Relaxed structures: amorphous Al55Ta31Si14 oxide

A learned potential made each cell by melting and quenching, and set its density. DFT then relaxed only the atoms.

A cell of the glass (Al15O53Si4Ta9), relaxed in r2SCAN:
81
Lattice="10.3265 0 0 0 10.3265 0 0 0 10.3265" pbc="T T T"
O 5.462 0.173 0.163
O 2.928 8.966 0.189
O 1.961 2.744 0.582
Al 2.278 7.342 0.687
Si 4.788 6.454 0.8
O 7.549 3.48 0.916
O 8.746 8.307 0.855
Ta 4.763 9.251 1.309
O 8.46 0.813 1.375
O 5.694 5.407 1.552
O 3.938 7.382 1.852
Si 1.455 2.971 2.063
O 10.117 3.117 2.129
O 6.409 8.667 2.051
Ta 8.402 2.448 2.2
O 1.386 7.079 2.157
Si 7.952 8.146 2.338
O 2.068 4.39 2.599
O 7.891 6.599 2.757
O 4.216 10.144 2.815
O 1.78 1.771 3.067
Al 6.641 5.43 3.05
O 8.618 9.132 3.387
O 7.254 3.782 3.497
Ta 1.839 5.988 3.593
O 8.362 1.639 4.077
O 0.27 5.647 4.353
O 5.655 5.964 4.452
Al 4.404 10.116 4.546
Al 8.86 10.289 4.634
Al 1.581 1.243 4.667
O 2.532 7.486 4.931
O 0.287 0.068 5.019
O 3.174 5.109 4.957
O 2.746 10.299 5.152
O 5.727 0.624 5.293
O 4.981 8.568 5.343
Ta 7.675 3.211 5.391
O 1.823 2.596 5.743
O 10.222 7.787 5.702
O 8.615 4.72 5.756
Ta 4.621 6.686 5.781
Ta 1.518 8.87 5.915
Al 9.872 5.985 6.024
O 8.036 9.436 6.047
Al 6.263 9.591 6.239
O 6.123 3.658 6.417
Ta 2.337 4.216 6.469
O 8.461 1.986 6.568
O 0.843 5.108 6.829
O 5.911 6.92 7.12
Al 9.153 8.536 7.142
O 3.627 5.687 7.268
O 2.564 8.617 7.445
O 0.302 9.455 7.523
O 9.356 6.763 7.666
Si 6.113 3.365 8.038
O 5.977 9.378 7.972
O 5.563 1.896 8.22
Al 8.813 2.122 8.286
O 2.68 3.644 8.362
O 7.683 3.536 8.573
O 0.046 2.509 8.737
Al 6.498 7.676 8.68
O 2.385 0.876 8.782
O 8.257 8.571 8.799
Al 3.744 4.96 8.864
Al 6.202 0.503 8.957
O 5.37 4.427 8.989
O 7.964 0.793 9.137
Ta 1.668 9.558 9.058
Al 1.656 2.424 9.252
O 7.405 6.294 9.481
Ta 9.386 6.972 9.624
O 0.954 7.45 9.764
Al 7.793 4.651 9.986
O 5.368 7.626 10.122
O 0.197 10.074 10.057
O 9.47 5.257 10.245
O 3.41 5.927 10.3
Al 8.802 10.013 10.321

A cell of the glass (Al16O52Si4Ta8), relaxed in r2SCAN:
80
Lattice="10.2563 0 0 0 10.2563 0 0 0 10.2563" pbc="T T T"
Ta 2.568 1.15 0.097
Al 0.158 3.775 0.134
O 8.683 3.474 0.192
O 4.343 8.189 0.179
O 8.503 6.7 0.252
O 6.323 5.048 0.415
Al 8.923 8.502 0.816
O 4.285 0.407 1.077
O 5.959 2.608 1.227
O 1.783 10.018 1.192
O 7.039 8.333 1.344
Ta 7.026 6.282 1.516
O 3.136 2.62 1.565
O 0.789 4.526 1.65
Ta 5.136 8.974 1.636
O 0.074 7.877 1.804
O 8.953 10.044 1.955
Al 0.866 6.348 2.316
O 5.305 6.79 2.315
O 2.599 6.37 2.439
Al 1.707 3.2 2.544
Ta 4.726 1.786 2.617
Ta 0.546 10.118 2.578
O 6.072 0.244 2.699
O 0.716 1.716 2.674
O 7.985 5.561 2.901
O 3.899 8.604 3.02
Al 7.775 0.361 3.206
Si 3.882 6.948 3.16
O 8.395 1.948 3.679
O 3.331 1.447 3.843
O 5.634 2.578 4.03
O 0.283 6.127 3.987
O 1.935 3.727 4.234
O 1.041 9.579 4.252
Al 8.796 5.865 4.438
O 4.149 6.403 4.642
O 8.154 9.697 4.566
Al 0.987 4.937 5.11
O 9.441 4.341 5.248
Al 2.464 2.082 5.287
Ta 9.186 2.437 5.264
O 7.958 6.934 5.42
O 5.715 8.598 5.459
O 0.665 1.94 5.566
Al 7.492 8.563 5.635
Al 5.397 2.624 5.758
O 2.66 8.115 6.017
Al 1.545 9.478 5.961
O 6.417 3.997 6.132
Ta 4.438 7.553 6.208
O 2.69 0.565 6.323
O 3.713 3.022 6.314
O 8.199 1.836 6.667
O 1.398 5.391 6.701
O 5.504 1.097 6.798
O 0.212 9.478 7.071
O 5.317 6.173 7.28
O 7.807 9.378 7.307
Al 7.11 0.784 7.536
Si 6.268 4.863 7.466
Al 3.899 0.366 7.598
O 4.414 8.867 7.794
O 9.314 7.271 7.865
Si 9.316 8.869 7.994
Al 3.796 3.344 8.084
O 7.644 4.965 8.319
Si 1.662 5.55 8.278
O 5.461 3.82 8.509
O 2.211 6.987 8.746
O 3.738 1.763 8.83
O 2.664 4.397 8.759
Al 8.92 6.006 8.915
O 2.578 9.961 9.038
O 7.008 1.553 9.104
O 0.236 5.11 9.133
Al 3.245 8.329 9.076
O 9.246 9.285 9.549
Ta 6.883 3.189 10.004
O 1.117 2.308 10.1

A cell of the glass (Al15O53Si4Ta9), relaxed in r2SCAN:
81
Lattice="10.3265 0 0 0 10.3265 0 0 0 10.3265" pbc="T T T"
O 0.708 2.942 0.139
O 1.304 8.807 0.148
O 5.104 9.504 0.068
Ta 2.215 4.062 0.382
Al 6.495 0.178 0.601
O 6.571 4.564 0.566
O 9.99 0.549 0.706
Ta 3.214 9.503 0.692
O 3.353 5.582 0.993
Si 10.053 2.079 1.117
O 8.638 2.872 1.081
O 8.788 6.26 1.061
Al 7.084 5.932 1.485
O 5.694 6.914 1.825
O 3.676 0.36 2.028
O 2.652 3.282 2.002
O 3.184 8.126 2.229
O 0.382 4.737 2.321
O 6.259 0.255 2.36
Ta 3.99 6.478 2.453
O 0.355 2.025 2.649
Al 9.5 5.889 2.644
Al 1.65 4.06 3.238
O 7.787 5.667 3.2
O 10.286 7.16 3.482
Ta 4.869 0.455 3.615
O 0.338 9.804 3.552
O 2.72 5.402 3.718
O 5.071 5.69 4.064
Ta 1.111 1.134 4.155
O 2.896 0.843 4.285
Si 10.278 8.463 4.355
Al 6.73 5.655 4.592
O 4.995 9.264 4.629
O 5.538 1.875 4.685
O 1.326 3.132 4.729
Al 3.672 5.326 5.23
O 8.866 8.573 5.166
O 6.625 7.211 5.592
O 1.086 8.385 5.571
O 7.142 4.342 5.685
O 0.328 0.743 5.891
O 3.655 7.024 5.858
Al 5.049 8.132 5.97
O 4.453 4.021 6.094
O 1.853 5.319 6.274
Si 8.092 7.65 6.252
Ta 5.891 2.845 6.352
Al 1.068 3.761 6.364
Al 1.969 7.053 6.396
O 7.658 1.522 6.472
O 8.791 6.251 6.605
O 9.648 3.47 6.694
Al 1.104 9.576 7.046
O 2.602 0.102 7.244
Al 8.27 4.627 7.216
Ta 9.289 1.564 7.255
O 4.836 1.772 7.542
O 1.689 2.619 7.508
O 7.859 8.614 7.522
O 5.08 8.615 7.579
O 1.543 7.888 7.865
O 6.851 3.613 7.982
Ta 3.092 1.605 8.241
O 10.181 10.184 8.188
O 8.84 2.078 8.92
O 8.744 4.854 8.965
Si 7.849 8.309 9.115
Al 5.107 8.141 9.193
O 9.397 7.809 9.434
O 3.311 3.285 9.483
O 6.652 7.318 9.513
Al 1.839 7.401 9.52
O 2.791 0.614 9.845
O 3.517 7.764 9.815
Ta 7.432 3.231 9.922
O 1.085 5.831 9.881
Al 9.627 6.028 9.863
Al 10.074 9.597 9.916
O 7.841 9.649 10.04
O 6.354 1.763 10.224

A cell of the glass (Al15O53Si4Ta9), relaxed in r2SCAN:
81
Lattice="10.3265 0 0 0 10.3265 0 0 0 10.3265" pbc="T T T"
O 4.984 3.632 0.124
Ta 8.677 6.825 0.136
O 8.557 0.582 0.179
O 3.25 5.615 0.417
Al 3.037 3.796 0.658
O 7.103 7.337 0.92
O 3.152 2.023 1.119
O 7.734 3.583 1.143
Ta 8.93 2.123 1.18
Ta 4.802 0.718 1.506
Al 6.057 3.871 1.534
O 1.174 9.854 1.49
O 0.379 2.209 1.592
O 9.63 6.141 1.59
Al 2.636 8.558 1.71
Al 1.84 1.166 1.948
O 4.262 7.709 1.868
O 6.031 9.759 2.012
Al 5.989 7.99 2.098
Al 3.637 6.026 2.228
O 5.443 5.308 2.261
O 3.354 10.166 2.318
O 2.899 4.327 2.44
O 5.628 2.308 2.468
O 1.888 7.106 2.528
O 8.403 1.513 2.908
Al 0.359 6.382 2.929
O 6.704 7.248 3.627
O 1.972 2.038 3.688
Al 2.256 3.836 3.96
O 0.694 4.824 3.994
Al 5.801 5.708 4.017
O 4.043 6.142 4.103
O 8.467 9.499 4.064
O 6.692 4.119 4.21
Si 8.745 0.706 4.303
O 9.626 6.9 4.329
Ta 6.187 2.333 4.42
O 5.291 0.379 4.542
Al 8.108 7.894 4.505
O 10.258 0.895 4.836
Si 1.489 1.22 5.068
O 2.465 10.256 5.188
O 7.683 1.501 5.279
O 4.794 2.735 5.505
O 2.884 4.402 5.58
Ta 0.159 5.576 5.698
O 4.029 8.165 5.821
Ta 4.248 10.019 5.872
O 5.667 5.948 6.011
O 1.566 6.709 6.007
Ta 3.564 6.314 6.066
O 7.581 7.956 6.18
O 1.79 2.212 6.257
O 8.623 5.549 6.388
Al 3.389 2.85 6.652
O 0.387 4.238 7.012
O 3.889 1.036 7.252
Ta 7.115 6.157 7.279
O 5.783 9.771 7.37
Al 7.406 9.076 7.543
O 8.44 0.079 7.928
O 3.545 6.51 7.922
O 3.93 3.681 8.081
Al 5.244 0.794 8.395
O 6.305 4.891 8.428
O 6.14 2.266 8.482
O 7.417 7.546 8.567
Si 5.351 3.62 8.826
Ta 0.222 4.327 8.915
Si 9.342 0.831 9.029
O 1.035 6.012 8.96
O 0.501 0.216 9.075
O 9.457 2.49 9.236
O 8.876 5.271 9.317
Al 2.622 6.618 9.462
O 1.576 3.636 9.939
O 4.883 0.349 10.031
O 9.73 8.255 10.079
O 2.3 8.231 10.208
Al 0.831 9.261 10.181

A cell of the glass (Al16O52Si4Ta8), relaxed in r2SCAN:
80
Lattice="10.2563 0 0 0 10.2563 0 0 0 10.2563" pbc="T T T"
Al 9.664 7.964 0.125
O 4.18 6.447 0.248
O 10.021 6.223 0.61
Si 1.476 6.053 0.666
Al 9.904 0.863 0.762
Al 2.636 1.301 0.886
O 6.359 2.062 0.95
Al 8.717 5.048 1.056
O 0.058 9.354 1.1
O 7.19 5.819 1.221
O 2.121 4.771 1.369
O 1.845 7.392 1.409
Ta 5.383 5.682 1.451
O 2.67 10.143 1.977
Al 1.482 8.889 2.114
O 10.184 1.82 2.197
O 6.101 9.94 2.168
Si 6.318 1.3 2.335
O 2.896 2.253 2.319
O 9.236 4.289 2.451
O 4.685 4.355 2.59
O 5.466 7.101 2.737
Al 2.81 3.933 2.762
Si 10.039 3.115 3.146
O 7.639 1.559 3.201
Al 3.496 0.784 3.314
O 5.079 1.731 3.376
Ta 5.944 8.667 3.595
O 1.186 3.815 3.679
O 1.429 8.699 3.852
O 4.306 9.462 4.081
Al 5.077 3.363 4.337
O 7.623 9.087 4.278
O 6.775 3.664 4.523
Si 7.797 2.397 4.6
O 9.361 2.811 4.598
O 3.403 4.002 4.561
O 2.695 0.714 4.914
O 3.417 7.173 5.149
Al 1.785 4.185 5.316
Ta 2.614 8.829 5.252
O 6.088 7.638 5.578
O 9.109 7.3 5.801
O 7.5 1.503 5.892
Al 7.703 8.342 5.86
O 4.885 2.463 6.013
Al 3.271 1.817 6.139
O 1.108 5.523 6.191
O 1.856 2.841 6.416
Al 4.61 7.293 6.465
O 1.342 8.35 6.643
Al 6.293 1.984 7.007
O 4.031 8.912 6.96
Ta 10.234 6.699 7.079
O 7.82 9.079 7.441
O 4.341 5.917 7.555
O 3.116 1.063 7.676
O 0.561 0.509 7.837
O 8.993 5.594 7.909
O 6.984 3.2 8.113
O 5.951 0.753 8.205
O 10.063 3.13 8.154
Al 1.187 9.196 8.189
Ta 1.34 2.155 8.255
Al 8.584 3.975 8.365
O 0.048 7.958 8.728
Ta 4.152 10.003 8.796
O 2.81 3.484 8.864
Ta 3.675 5.135 9.099
Ta 7.307 9.643 9.12
O 1.912 5.964 9.342
O 2.535 9.159 9.262
O 5.561 8.914 9.5
O 8.507 0.671 9.94
Al 6.602 3.147 9.905
O 5.27 4.313 10.039
O 8.244 3.893 10.092
O 4.008 1.028 10.153
O 1.166 1.526 10.191
O 7.998 8.25 10.172

A cell of the glass (Al15O53Si4Ta9), relaxed in r2SCAN:
81
Lattice="10.3265 0 0 0 10.3265 0 0 0 10.3265" pbc="T T T"
O 4.622 3.513 0.09
O 2.917 8.228 0.211
Ta 7.417 0.983 0.621
O 9.251 4.411 0.887
O 0.531 9.123 1.157
O 5.791 1.411 1.379
O 1.44 3.212 1.433
Ta 9.291 8.218 1.429
O 8.323 9.91 1.424
O 2.824 0.539 1.483
Ta 0.798 4.964 1.511
Al 2.257 9.268 1.479
Al 5.167 3.011 1.656
O 10.217 6.623 1.861
Al 2.354 1.967 2.219
Al 8.097 4.013 2.224
O 8.137 2.226 2.319
O 6.294 4.189 2.297
O 3.721 3.046 2.661
O 2.326 5.805 2.666
O 8.38 7.96 3.137
O 2.412 8.839 3.272
O 0.125 4.321 3.379
Al 3.257 4.534 3.473
O 1.647 1.495 3.843
O 8.052 4.915 3.796
Al 1.996 7.162 3.925
Al 7.816 1.709 3.968
O 7.514 0.027 4.25
Al 6.315 4.551 4.255
O 4.625 5.07 4.339
Al 2.625 10.32 4.387
O 6.318 2.633 4.503
O 0.396 6.961 4.469
Al 9.557 5.662 4.575
O 4.189 0.75 4.67
O 9.295 2.124 4.776
Ta 0.6 2.988 4.834
Ta 8.175 8.732 4.8
O 2.285 4.209 4.906
O 3.076 6.889 5.325
Si 5.094 1.875 5.391
O 8.536 6.764 5.679
O 6.562 8.144 5.691
O 9.685 9.443 5.748
O 10.034 4.501 5.883
O 2.12 9.48 5.924
O 4.247 3.067 6.035
O 6.308 5.339 5.988
Ta 3.633 4.979 6.347
Si 7.05 6.697 6.362
O 6.049 1.105 6.518
O 1.163 2.283 6.527
Al 3.239 8.046 6.675
Ta 0.56 9.255 7.21
O 1.984 5.029 7.363
O 4.453 9.112 7.411
Al 0.269 4.783 7.501
O 3.973 6.618 7.565
O 7.226 7.005 7.949
O 1.89 7.999 7.935
Ta 5.537 0.114 8.017
Si 0.866 2.1 8.113
O 4.38 4.243 8.119
O 9.586 8.224 8.11
O 0.44 0.511 8.217
O 10.067 3.28 8.409
O 9.475 5.641 8.577
Si 8.646 7.041 8.726
O 4.417 1.284 8.762
O 2.081 2.465 9.041
Al 3.736 2.854 9.043
O 7.121 4.613 9.388
Ta 2.99 6.789 9.403
O 6.809 10.226 9.402
Al 8.688 3.925 9.537
Al 5.451 4.816 9.459
O 8.27 2.23 9.928
O 4.587 6.203 10.09
O 1.712 5.624 10.219
O 8.411 7.451 10.265
